Relaxed point defects in Zn2PtO4 (Imma)

Each is one defect in a periodic cell, named by the atoms that it adds and removes. Nearby atoms may have rearranged, and its site needn't be the most stable one. Unless it was free, the lattice is the bulk crystal's, which may come from another functional.

Pt in place of one Zn atom (O48Pt13Zn23, charge +1, atomic moments summing to 0.9 μB), loosely relaxed in r2SCAN:
84
Lattice="5.8821 0 -8.6709 5.8821 0 8.6709 2.941 -9.1943 4.3355" pbc="T T T"
Zn 5.894 -1.539 -5.589
O 4.288 -1.53 -4.356
O 7.481 -4.588 -4.325
O 7.491 -1.526 -4.326
Pt 8.843 -0.006 -4.285
Zn 5.873 -4.574 -3.055
O 8.842 -9.065 -2.348
O 8.841 -6.256 -2.348
O 8.823 -2.974 -2.313
O 2.949 -0.111 -2.331
O 8.836 -0.133 -2.283
Zn 7.286 -7.661 -2.231
Zn 4.414 -1.529 -2.168
Zn 7.351 -1.54 -2.154
O 5.889 -6.227 -2.041
O 5.88 -2.944 -2.023
O 5.878 -0.111 -2.006
Zn 8.835 -4.588 -1.253
Pt 5.891 -9.192 -0.015
O 7.236 -7.661 -0.021
Pt 5.891 -6.129 -0.015
O 4.549 -4.598 -0.011
O 7.229 -4.597 -0.02
O 10.432 -4.602 0.01
Pt 5.884 -3.064 -0.001
O 1.337 -1.526 -0.011
O 4.541 -1.53 0.019
O 7.22 -1.53 0.009
O 10.422 -1.54 0.011
Pt 11.784 -6.122 0.05
O 10.458 -7.661 0.163
Zn 8.767 -7.66 1.32
Zn 8.814 -1.553 1.28
Zn 2.935 -1.54 1.252
O 5.891 -6.016 2.004
O 5.889 -3.183 2.021
O 11.764 -3.153 2.023
O 11.778 -5.995 2.053
Zn 1.472 -4.561 2.167
Zn 4.418 -4.588 2.151
Zn 7.355 -4.597 2.168
Zn 10.292 -4.588 2.182
O 2.931 -5.994 2.281
O 8.819 -6.016 2.33
O 2.944 -3.153 2.311
O 8.821 -3.183 2.313
Zn 5.945 -7.661 3.013
Zn 11.734 -7.661 3.045
Zn 5.897 -1.553 3.053
O 4.252 -7.661 4.169
Pt 8.82 -9.192 4.349
O 10.161 -7.661 4.341
O 13.354 -7.661 4.294
Pt 2.926 -6.123 4.284
Pt 8.82 -6.13 4.349
O 4.278 -4.602 4.324
O 10.162 -4.598 4.345
Pt 2.943 -3.064 4.334
Pt 8.826 -3.063 4.335
O 4.288 -1.54 4.323
O 7.49 -1.53 4.324
O 7.474 -7.661 4.356
O 7.482 -4.597 4.355
Zn 5.876 -4.587 5.587
O 8.822 -9.094 6.376
O 8.822 -6.227 6.376
O 8.83 -2.944 6.356
Pt 4.415 -7.661 6.501
Zn 10.297 -7.661 6.503
Zn 4.413 -1.567 6.503
Zn 7.359 -1.54 6.487
O 11.772 -9.094 6.629
Zn 7.426 -7.66 6.566
O 5.886 -2.974 6.647
O 5.872 -0.133 6.616
O 5.87 -9.065 6.682
O 5.869 -6.256 6.682
Zn 8.838 -4.574 7.389
Pt 5.867 -0.005 8.618
O 7.237 -7.661 8.711
O 10.431 -7.661 8.665
O 7.23 -4.588 8.658
Pt 5.885 -3.064 8.67
Zn 8.857 -7.661 9.96

Pt in place of one Zn atom (O104Pt27Zn51, charge +2), loosely relaxed in r2SCAN:
182
Lattice="8.8231 -9.1943 4.3355 -5.8821 -12.2591 0 -2.941 -3.0648 -13.0064" pbc="T T T"
Zn -5.876 -16.906 -11.777
Zn -5.876 -10.683 -11.773
O -2.927 -15.228 -10.974
O -2.925 -12.351 -10.973
O -2.943 -9.074 -10.983
O -2.94 -6.234 -10.986
Pt -7.351 -13.792 -10.839
Zn -4.296 -13.789 -10.796
Zn -4.41 -7.666 -10.839
Zn -1.466 -7.664 -10.847
O -5.892 -15.188 -10.727
O -5.892 -12.397 -10.725
O -0.001 -9.081 -10.695
O 0 -6.233 -10.695
Zn -2.911 -16.872 -9.949
Zn -2.913 -10.704 -9.949
Zn -2.946 -4.646 -9.906
O -7.235 -13.791 -8.792
Pt -0.019 -21.449 -8.661
O -1.341 -19.932 -8.664
O 1.332 -19.932 -8.658
Pt -0.002 -18.391 -8.668
O -1.338 -16.864 -8.668
O 1.336 -16.864 -8.677
O -4.537 -16.845 -8.674
Pt -5.86 -15.329 -8.679
Pt -0.002 -15.329 -8.671
O -4.526 -13.789 -8.677
O -1.341 -13.792 -8.667
O 1.333 -13.794 -8.671
O 4.535 -13.781 -8.667
Pt -5.862 -12.251 -8.678
Pt -0.003 -12.257 -8.671
Pt 5.86 -12.266 -8.662
O -4.538 -10.736 -8.672
O -1.338 -10.72 -8.669
O 1.337 -10.723 -8.671
O 4.524 -10.727 -8.665
Pt 0 -9.186 -8.67
O -4.541 -7.665 -8.66
O -1.337 -7.651 -8.667
O 1.339 -7.653 -8.67
Pt 0.004 -6.125 -8.672
O -1.332 -4.585 -8.683
Zn -2.964 -19.897 -7.39
Zn -2.916 -13.784 -7.369
Zn 2.905 -13.813 -7.394
Zn -2.934 -7.662 -7.377
O -5.881 -15.424 -6.679
O -5.882 -12.151 -6.678
O 0.014 -21.591 -6.614
O 0.002 -18.285 -6.645
O -0.001 -15.434 -6.646
O -0.013 -12.147 -6.647
O 5.895 -12.122 -6.616
O -0.006 -9.297 -6.647
O 0.005 -6.014 -6.649
Zn -4.408 -16.86 -6.484
Zn 1.469 -16.851 -6.502
Zn -1.468 -16.847 -6.49
Zn -4.411 -10.711 -6.481
Zn -1.473 -10.721 -6.494
Zn 1.439 -10.724 -6.492
Zn 4.304 -10.726 -6.544
Zn -1.467 -4.603 -6.498
O -2.935 -18.269 -6.359
O 2.94 -18.287 -6.357
O -2.951 -15.432 -6.356
O 2.946 -15.445 -6.362
O 2.928 -12.164 -6.37
O 2.93 -9.287 -6.369
O -2.939 -6.014 -6.36
O -2.954 -12.14 -6.347
O -2.942 -9.301 -6.347
Zn -0.005 -19.875 -5.566
Zn -5.876 -13.787 -5.615
Zn -0.009 -13.788 -5.621
Zn -0.005 -7.659 -5.614
O 4.275 -10.728 -4.362
O -1.602 -19.922 -4.344
O 1.61 -19.929 -4.346
Pt 2.946 -18.39 -4.332
O -1.607 -16.854 -4.324
O 1.607 -16.863 -4.327
Pt -2.947 -15.322 -4.332
Pt 2.941 -15.328 -4.337
O -4.293 -13.789 -4.337
O -1.609 -13.787 -4.343
O 1.598 -13.795 -4.343
O 4.28 -13.792 -4.347
Pt -2.95 -12.256 -4.326
Pt 2.935 -12.267 -4.344
O -4.294 -10.725 -4.314
O -1.607 -10.727 -4.313
O 1.599 -10.728 -4.334
Pt -2.947 -9.193 -4.324
Pt 2.935 -9.189 -4.342
O -1.605 -7.664 -4.34
O 1.597 -7.662 -4.34
Pt -2.942 -6.13 -4.336
Pt 2.937 -6.129 -4.333
O -1.599 -4.597 -4.335
O 1.596 -4.598 -4.321
Zn -0.004 -16.855 -3.052
Zn 0.01 -10.733 -3.052
Zn 5.74 -10.725 -3.004
Zn -0.011 -4.598 -3.045
O 2.942 -18.501 -2.311
O -2.943 -15.212 -2.307
O 2.939 -15.213 -2.316
O -2.952 -12.374 -2.297
O 2.944 -12.37 -2.323
O -2.953 -9.082 -2.295
O 2.942 -9.091 -2.321
O -2.944 -6.244 -2.311
O 2.933 -6.245 -2.313
Zn 1.469 -19.912 -2.162
Zn -4.414 -13.807 -2.171
Zn -1.466 -13.799 -2.18
Zn 1.469 -13.795 -2.168
Zn 4.407 -13.8 -2.163
Zn -1.468 -7.66 -2.174
Zn 1.466 -7.666 -2.172
Zn 4.401 -7.655 -2.16
O -0.002 -18.503 -2.029
O 0.001 -15.215 -2.024
O -5.885 -12.366 -1.991
O -0.003 -12.37 -2.014
O 5.889 -12.372 -2.038
O -0.006 -9.092 -2.015
O 5.887 -9.079 -2.035
O -0.002 -6.244 -2.023
O -0.009 -2.949 -2.024
Zn 2.94 -16.851 -1.285
Zn -2.814 -10.727 -1.319
Zn 2.93 -10.733 -1.285
Zn 2.94 -4.604 -1.29
O 1.348 -19.924 0.005
Pt 0.002 -18.391 -0.004
O -1.34 -16.86 -0.011
O 1.34 -16.856 -0.009
O 4.536 -16.855 -0.001
Pt -0.001 -15.325 -0.002
O -4.554 -13.784 0.012
O -1.341 -13.79 0.006
O 1.342 -13.795 0.004
O 4.544 -13.789 0.004
Pt 0.005 -12.266 0.006
Pt 5.884 -12.259 -0.009
O -1.334 -10.727 0.028
O 1.342 -10.728 -0.001
O 4.543 -10.726 -0.019
O 7.23 -10.726 -0.018
Pt 0.005 -9.189 0.006
Pt 5.885 -9.195 -0.007
O -1.34 -7.664 0.009
O 1.34 -7.659 0.002
O 4.545 -7.664 0.005
Pt -0.002 -6.127 -0.003
O -1.344 -4.594 -0.012
O 1.33 -4.591 -0.013
Pt -0.009 -3.062 -0.003
O -4.527 -10.729 0.118
Zn 2.931 -19.921 1.287
Zn 2.946 -13.798 1.279
Zn 2.945 -7.659 1.281
O 0.008 -18.28 2.02
O -0.008 -15.44 2.025
O 5.879 -12.15 2.013
O 5.889 -9.31 2.014
Zn 7.344 -10.735 2.149
Zn 1.462 -16.85 2.156
Zn 4.408 -16.845 2.163
Zn 1.504 -10.726 2.16
Zn 4.411 -10.73 2.164
Zn 4.41 -4.608 2.158
O 2.937 -18.284 2.346
O 2.934 -15.439 2.316
O 2.946 -12.156 2.312
O 2.951 -9.301 2.311
Zn 5.873 -13.791 3.04
Zn 5.849 -7.666 3.036

Zn in place of one Pt atom (O104Pt25Zn53, charge -2), loosely relaxed in r2SCAN:
182
Lattice="8.8231 -9.1943 4.3355 -5.8821 -12.2591 0 -2.941 -3.0648 -13.0064" pbc="T T T"
Zn -5.951 -16.879 -11.754
Zn -5.897 -10.751 -11.72
O -2.933 -15.209 -10.982
O -2.948 -12.375 -10.983
O -2.941 -9.088 -10.981
O -2.944 -6.251 -10.962
Zn -7.37 -13.848 -10.919
Zn -4.43 -13.8 -10.856
Zn -1.468 -7.653 -10.85
Zn -4.414 -7.662 -10.846
O -5.855 -15.243 -10.689
O -5.891 -12.388 -10.682
O -0.004 -9.085 -10.691
O 0.014 -6.248 -10.674
Zn -2.951 -16.855 -9.957
Zn -2.953 -10.73 -9.957
Zn -2.938 -4.569 -9.989
Pt 0.003 -21.443 -8.68
O -1.356 -19.895 -8.673
O 1.361 -19.894 -8.674
Pt 0.001 -18.382 -8.672
O -4.53 -16.861 -8.665
O -1.35 -16.853 -8.679
O 1.343 -16.844 -8.68
Pt -5.876 -15.328 -8.669
Pt -0.006 -15.317 -8.67
O 4.491 -13.879 -8.681
O -7.212 -13.796 -8.67
O -4.537 -13.792 -8.666
O -1.354 -13.792 -8.662
O 1.329 -13.788 -8.656
Pt -5.883 -12.266 -8.668
Pt -0.009 -12.259 -8.672
O -4.54 -10.728 -8.675
O -1.351 -10.723 -8.682
O 1.328 -10.731 -8.686
O 4.495 -10.638 -8.665
Pt -0.001 -9.196 -8.67
O -4.549 -7.667 -8.658
O -1.338 -7.658 -8.66
O 1.349 -7.673 -8.653
Pt 0.01 -6.132 -8.659
O -1.328 -4.605 -8.673
Zn -2.912 -19.938 -7.384
Zn -2.945 -13.787 -7.382
Zn 3.011 -13.823 -7.417
Zn -2.939 -7.659 -7.397
O 0 -21.55 -6.659
O -0.001 -18.271 -6.645
O -5.882 -15.425 -6.636
O -0.007 -15.433 -6.646
O -5.88 -12.149 -6.636
O -0.01 -12.142 -6.649
O 5.882 -12.141 -6.608
Zn 4.429 -10.785 -6.593
O 0.005 -9.305 -6.644
O 0.002 -6.012 -6.632
Zn -1.474 -16.855 -6.503
Zn 1.471 -16.859 -6.505
Zn -4.411 -16.849 -6.495
Zn -4.413 -10.724 -6.5
Zn -1.47 -10.722 -6.507
Zn 1.487 -10.733 -6.522
Zn -1.47 -4.587 -6.507
O -2.943 -18.281 -6.359
O 2.94 -18.293 -6.353
O -2.94 -15.433 -6.362
O 2.912 -12.179 -6.36
O -2.943 -12.144 -6.361
O -2.939 -9.302 -6.373
O 2.951 -9.321 -6.353
O -2.939 -6.017 -6.367
O 2.927 -15.45 -6.34
Zn 0.005 -19.932 -5.636
Zn -5.881 -13.785 -5.59
Zn -0.001 -13.785 -5.626
Zn 0.008 -7.661 -5.616
O -1.602 -19.923 -4.349
O 1.598 -19.928 -4.34
Pt 2.937 -18.396 -4.331
O -1.601 -16.856 -4.33
O 1.591 -16.868 -4.323
Pt -2.942 -15.317 -4.331
Pt 2.931 -15.33 -4.326
O -4.27 -13.785 -4.331
O -1.597 -13.788 -4.338
O 1.588 -13.8 -4.336
O 4.268 -13.803 -4.341
Pt 2.934 -12.268 -4.34
Pt -2.935 -12.249 -4.331
O -4.27 -10.714 -4.33
O -1.589 -10.717 -4.334
O 1.595 -10.729 -4.333
O 4.269 -10.732 -4.34
Pt -2.932 -9.187 -4.344
Pt 2.941 -9.2 -4.34
O 1.599 -7.661 -4.341
O -1.592 -7.65 -4.348
Pt -2.938 -6.121 -4.34
Pt 2.94 -6.129 -4.335
O -1.599 -4.589 -4.331
O 1.6 -4.594 -4.321
Zn -0.009 -16.856 -3.054
Zn 5.879 -10.731 -3.081
Zn 0 -10.732 -3.045
Zn -0.007 -4.585 -3.035
O 2.937 -18.501 -2.304
O -2.952 -15.196 -2.318
O 2.938 -15.215 -2.298
O 2.942 -12.373 -2.31
O -2.913 -12.338 -2.31
O -2.928 -9.067 -2.331
O 2.939 -9.084 -2.309
O -2.941 -6.225 -2.318
O 2.942 -6.235 -2.312
Zn 1.468 -19.93 -2.164
Zn 1.469 -13.795 -2.164
Zn 4.412 -13.793 -2.171
Zn -1.472 -7.658 -2.166
Zn 1.473 -7.662 -2.167
Zn 4.41 -7.667 -2.175
Zn -1.488 -13.785 -2.149
Zn -4.43 -13.732 -2.077
O -5.883 -12.376 -2.063
O -0.003 -18.504 -2.039
O -0.006 -15.212 -2.026
O 0.009 -12.376 -2.022
O 5.879 -12.368 -2.035
O 0.005 -9.084 -2.025
O 5.88 -9.091 -2.035
O 0 -6.246 -2.026
O -0.001 -2.967 -2.012
Zn 2.938 -16.858 -1.274
Zn -3.012 -10.695 -1.254
Zn 2.944 -10.73 -1.289
Zn 2.911 -4.579 -1.287
O 1.327 -19.912 0.002
Pt -0.011 -18.385 -0.011
O 1.336 -16.859 -0.01
O 4.548 -16.851 -0.014
O -1.35 -16.844 -0.018
Pt 0 -15.321 -0.001
O -4.495 -13.88 -0.006
O -1.329 -13.786 0.015
O 1.35 -13.795 0.011
O 4.539 -13.79 0.004
Pt 0.008 -12.258 0.002
Pt 5.882 -12.251 -0.003
O -1.33 -10.73 -0.015
O 1.353 -10.725 -0.009
O 4.536 -10.725 -0.005
O 7.211 -10.721 -0.001
O -4.492 -10.638 0.01
Pt 0.004 -9.2 -0.001
Pt 5.874 -9.188 -0.002
O -1.345 -7.673 0.009
O 1.349 -7.664 0.008
O 4.529 -7.656 -0.005
Pt -0.002 -6.135 0.002
O -1.362 -4.623 0.003
O 1.355 -4.622 0.002
Pt -0.004 -3.075 0.009
Zn -0.001 0.001 0
Zn 2.937 -19.948 1.318
Zn 2.952 -13.788 1.286
Zn 2.949 -7.662 1.287
O -0.016 -18.268 2.004
O 0.003 -15.431 2.021
O 5.89 -12.13 2.011
O 5.854 -9.274 2.019
Zn 1.467 -16.864 2.18
Zn 4.412 -16.855 2.175
Zn 1.47 -10.726 2.168
Zn 4.428 -10.717 2.185
Zn 7.368 -10.669 2.248
Zn 4.411 -4.596 2.168
O 2.943 -18.266 2.291
O 2.94 -15.429 2.31
O 2.946 -12.142 2.312
O 2.931 -9.308 2.311
Zn 5.896 -13.766 3.049
Zn 5.949 -7.638 3.084
